Relaxed surfaces of Nb6CaZr20N27 (Fm-3m)

Miller indices refer to the conventional cell with roughly a = 13.7 Å. A slab's termination, or an adsorbate's site, needn't be the most stable one. Unless it was free, the lattice is the bulk crystal's, which may come from another functional.

A (100) slab (2 Ca, 54 N, 12 Nb and 40 Zr atoms), relaxed in RPBE:
108
Lattice="9.7271 0 0 0 9.7271 0 0 0 26.6776" pbc="T T F"
N 0 0 7.479
N 3.269 3.269 7.536
N 6.458 3.269 7.536
N 3.269 6.458 7.536
N 6.458 6.458 7.536
N 3.255 0 7.556
N 6.473 0 7.556
N 0 3.255 7.556
N 0 6.473 7.556
Zr 1.637 1.637 7.723
Zr 8.09 1.637 7.723
Zr 4.864 1.69 7.746
Zr 1.69 4.864 7.746
Zr 8.037 4.864 7.746
Zr 4.864 8.037 7.746
Zr 1.637 8.09 7.723
Zr 8.09 8.09 7.723
Nb 4.864 4.864 7.908
Ca 0 0 9.929
Zr 3.24 0 9.923
Zr 6.488 0 9.923
N 4.864 1.645 9.879
N 1.664 1.664 9.866
N 8.063 1.664 9.866
Zr 0 3.24 9.923
Nb 3.25 3.25 9.937
Nb 6.478 3.25 9.937
N 1.645 4.864 9.879
N 4.864 4.864 9.899
N 8.082 4.864 9.879
Zr 0 6.488 9.923
Nb 3.25 6.478 9.937
Nb 6.478 6.478 9.937
N 1.664 8.063 9.866
N 4.864 8.082 9.879
N 8.063 8.063 9.866
Zr 1.63 1.63 12.141
Zr 8.098 1.63 12.141
Zr 4.864 1.672 12.14
Zr 1.672 4.864 12.14
Nb 4.864 4.864 12.079
Zr 8.055 4.864 12.14
Zr 1.63 8.098 12.141
Zr 4.864 8.055 12.14
Zr 8.098 8.098 12.141
N 3.261 0 12.239
N 6.466 0 12.239
N 0 3.261 12.239
N 3.262 3.262 12.232
N 6.465 3.262 12.232
N 0 6.466 12.239
N 3.262 6.465 12.232
N 6.465 6.465 12.232
N 0 0 12.352
N 4.864 4.864 14.326
N 1.601 1.601 14.446
N 4.864 1.603 14.439
N 8.126 1.601 14.446
N 1.603 4.864 14.439
N 8.125 4.864 14.439
N 1.601 8.126 14.446
N 4.864 8.125 14.439
N 8.126 8.126 14.446
Zr 3.192 0 14.538
Zr 6.535 0 14.538
Zr 0 3.192 14.538
Zr 3.234 3.234 14.536
Zr 6.493 3.234 14.536
Zr 0 6.535 14.538
Zr 3.234 6.493 14.536
Zr 6.493 6.493 14.536
Nb 0 0 14.598
Nb 1.614 1.614 16.74
Nb 8.113 1.614 16.74
Ca 4.864 4.864 16.749
Nb 1.614 8.113 16.74
Nb 8.113 8.113 16.74
N 0 0 16.779
N 3.218 0 16.799
N 6.509 0 16.799
Zr 4.864 1.624 16.755
N 0 3.218 16.799
N 3.199 3.199 16.812
N 6.528 3.199 16.812
Zr 1.624 4.864 16.755
Zr 8.103 4.864 16.755
N 0 6.509 16.799
N 3.199 6.528 16.812
N 6.528 6.528 16.812
Zr 4.864 8.103 16.755
Nb 0 0 18.769
Zr 3.173 0 18.931
Zr 6.554 0 18.931
Zr 0 3.173 18.931
Zr 0 6.554 18.931
Zr 3.227 3.227 18.955
Zr 6.5 3.227 18.955
Zr 3.227 6.5 18.955
Zr 6.5 6.5 18.955
N 1.595 1.595 19.142
N 4.864 1.609 19.122
N 8.132 1.595 19.142
N 1.609 4.864 19.122
N 8.118 4.864 19.122
N 1.595 8.132 19.142
N 4.864 8.118 19.122
N 8.132 8.132 19.142
N 4.864 4.864 19.198

A (100) slab with H added as an adsorbate (2 Ca, 1 H, 54 N, 12 Nb and 40 Zr atoms), relaxed in RPBE with the first 72 atoms held:
109
Lattice="9.7271 0 0 0 9.7271 0 0 0 26.6776" pbc="T T F"
N 0 0 6.229
N 3.255 0 6.306
N 6.473 0 6.306
N 0 3.255 6.306
N 3.269 3.269 6.286
N 6.458 3.269 6.286
N 0 6.473 6.306
N 3.269 6.458 6.286
N 6.458 6.458 6.286
Zr 1.637 1.637 6.473
Zr 8.09 1.637 6.473
Zr 4.864 1.69 6.496
Zr 1.69 4.864 6.496
Zr 8.037 4.864 6.496
Zr 4.864 8.037 6.496
Zr 1.637 8.09 6.473
Zr 8.09 8.09 6.473
Nb 4.864 4.864 6.658
N 4.864 1.645 8.629
N 1.664 1.664 8.616
N 8.063 1.664 8.616
N 1.645 4.864 8.629
N 4.864 4.864 8.649
N 8.082 4.864 8.629
N 1.664 8.063 8.616
N 4.864 8.082 8.629
N 8.063 8.063 8.616
Ca 0 0 8.679
Zr 3.24 0 8.673
Zr 6.488 0 8.673
Zr 0 3.24 8.673
Nb 3.25 3.25 8.687
Nb 6.478 3.25 8.687
Zr 0 6.488 8.673
Nb 3.25 6.478 8.687
Nb 6.478 6.478 8.687
Nb 4.864 4.864 10.829
Zr 1.63 1.63 10.891
Zr 8.098 1.63 10.891
Zr 4.864 1.672 10.89
Zr 1.672 4.864 10.89
Zr 8.055 4.864 10.89
Zr 1.63 8.098 10.891
Zr 4.864 8.055 10.89
Zr 8.098 8.098 10.891
N 3.261 0 10.989
N 6.466 0 10.989
N 0 3.261 10.989
N 3.262 3.262 10.982
N 6.465 3.262 10.982
N 0 6.466 10.989
N 3.262 6.465 10.982
N 6.465 6.465 10.982
N 0 0 11.102
N 4.864 4.864 13.076
N 1.601 1.601 13.196
N 4.864 1.603 13.189
N 8.126 1.601 13.196
N 1.603 4.864 13.189
N 8.125 4.864 13.189
N 1.601 8.126 13.196
N 4.864 8.125 13.189
N 8.126 8.126 13.196
Nb 0 0 13.348
Zr 3.192 0 13.288
Zr 6.535 0 13.288
Zr 0 3.192 13.288
Zr 3.234 3.234 13.286
Zr 6.493 3.234 13.286
Zr 0 6.535 13.288
Zr 3.234 6.493 13.286
Zr 6.493 6.493 13.286
N 0.001 0 15.476
Nb 1.586 1.587 15.514
Zr 4.863 1.618 15.508
Nb 8.141 1.584 15.517
Zr 1.619 4.864 15.508
Ca 4.864 4.864 15.497
Zr 8.11 4.864 15.508
Nb 1.586 8.14 15.514
Zr 4.863 8.109 15.508
Nb 8.141 8.143 15.517
N 3.218 0 15.56
N 6.507 0 15.559
N -0.001 3.219 15.56
N 3.187 3.187 15.571
N 6.541 3.187 15.571
N -0.001 6.508 15.56
N 3.187 6.54 15.571
N 6.541 6.54 15.571
Zr 3.169 0 17.696
Zr 6.554 0 17.696
Nb 9.72 0 17.711
Zr 0 3.171 17.696
Zr 3.227 3.228 17.712
Zr 6.5 3.226 17.712
Zr 3.227 6.499 17.712
Zr 6.5 6.501 17.712
Zr 0 6.556 17.696
N 1.605 1.606 17.852
N 4.861 1.617 17.877
N 8.121 1.605 17.857
N 1.616 4.864 17.877
N 4.864 4.864 17.945
N 8.11 4.864 17.878
N 1.605 8.121 17.852
N 4.861 8.11 17.877
N 8.121 8.122 17.857
H 0.001 0 19.564

A (100) slab with H added as an adsorbate (2 Ca, 1 H, 54 N, 12 Nb and 40 Zr atoms), relaxed in RPBE with the first 72 atoms held:
109
Lattice="9.7271 0 0 0 9.7271 0 0 0 26.6776" pbc="T T F"
N 0 0 6.229
N 3.255 0 6.306
N 6.473 0 6.306
N 0 3.255 6.306
N 3.269 3.269 6.286
N 6.458 3.269 6.286
N 0 6.473 6.306
N 3.269 6.458 6.286
N 6.458 6.458 6.286
Zr 1.637 1.637 6.473
Zr 8.09 1.637 6.473
Zr 4.864 1.69 6.496
Zr 1.69 4.864 6.496
Zr 8.037 4.864 6.496
Zr 4.864 8.037 6.496
Zr 1.637 8.09 6.473
Zr 8.09 8.09 6.473
Nb 4.864 4.864 6.658
N 4.864 1.645 8.629
N 1.664 1.664 8.616
N 8.063 1.664 8.616
N 1.645 4.864 8.629
N 4.864 4.864 8.649
N 8.082 4.864 8.629
N 1.664 8.063 8.616
N 4.864 8.082 8.629
N 8.063 8.063 8.616
Ca 0 0 8.679
Zr 3.24 0 8.673
Zr 6.488 0 8.673
Zr 0 3.24 8.673
Nb 3.25 3.25 8.687
Nb 6.478 3.25 8.687
Zr 0 6.488 8.673
Nb 3.25 6.478 8.687
Nb 6.478 6.478 8.687
Nb 4.864 4.864 10.829
Zr 1.63 1.63 10.891
Zr 8.098 1.63 10.891
Zr 4.864 1.672 10.89
Zr 1.672 4.864 10.89
Zr 8.055 4.864 10.89
Zr 1.63 8.098 10.891
Zr 4.864 8.055 10.89
Zr 8.098 8.098 10.891
N 3.261 0 10.989
N 6.466 0 10.989
N 0 3.261 10.989
N 3.262 3.262 10.982
N 6.465 3.262 10.982
N 0 6.466 10.989
N 3.262 6.465 10.982
N 6.465 6.465 10.982
N 0 0 11.102
N 4.864 4.864 13.076
N 1.601 1.601 13.196
N 4.864 1.603 13.189
N 8.126 1.601 13.196
N 1.603 4.864 13.189
N 8.125 4.864 13.189
N 1.601 8.126 13.196
N 4.864 8.125 13.189
N 8.126 8.126 13.196
Nb 0 0 13.348
Zr 3.192 0 13.288
Zr 6.535 0 13.288
Zr 0 3.192 13.288
Zr 3.234 3.234 13.286
Zr 6.493 3.234 13.286
Zr 0 6.535 13.288
Zr 3.234 6.493 13.286
Zr 6.493 6.493 13.286
N 0.002 0.002 15.53
Nb 1.612 1.612 15.501
Zr 4.857 1.624 15.506
Nb 8.116 1.61 15.499
Zr 1.624 4.857 15.506
Ca 4.881 4.881 15.515
Zr 8.085 4.901 15.514
Nb 1.61 8.116 15.499
Zr 4.901 8.085 15.514
Nb 8.11 8.11 15.484
N 6.509 0.002 15.559
N 3.203 3.203 15.565
N 6.533 3.203 15.574
N 9.715 3.228 15.55
N 0.002 6.509 15.559
N 3.203 6.533 15.574
N 6.541 6.541 15.569
N 3.228 9.715 15.55
Nb 0.017 0.017 17.523
Zr 3.178 0.004 17.682
Zr 0.004 3.178 17.682
Zr 3.234 3.234 17.713
Zr 6.503 3.216 17.718
Zr 3.216 6.503 17.718
Zr 9.723 6.561 17.695
Zr 6.561 9.723 17.695
N 8.12 4.859 17.838
N 4.859 8.12 17.838
N 8.142 8.142 17.826
N 1.601 1.601 17.894
N 4.866 1.606 17.874
N 8.14 1.594 17.897
N 1.606 4.866 17.874
N 4.853 4.853 17.944
N 1.594 8.14 17.897
Zr 6.477 6.477 17.976
H 6.581 6.581 19.916
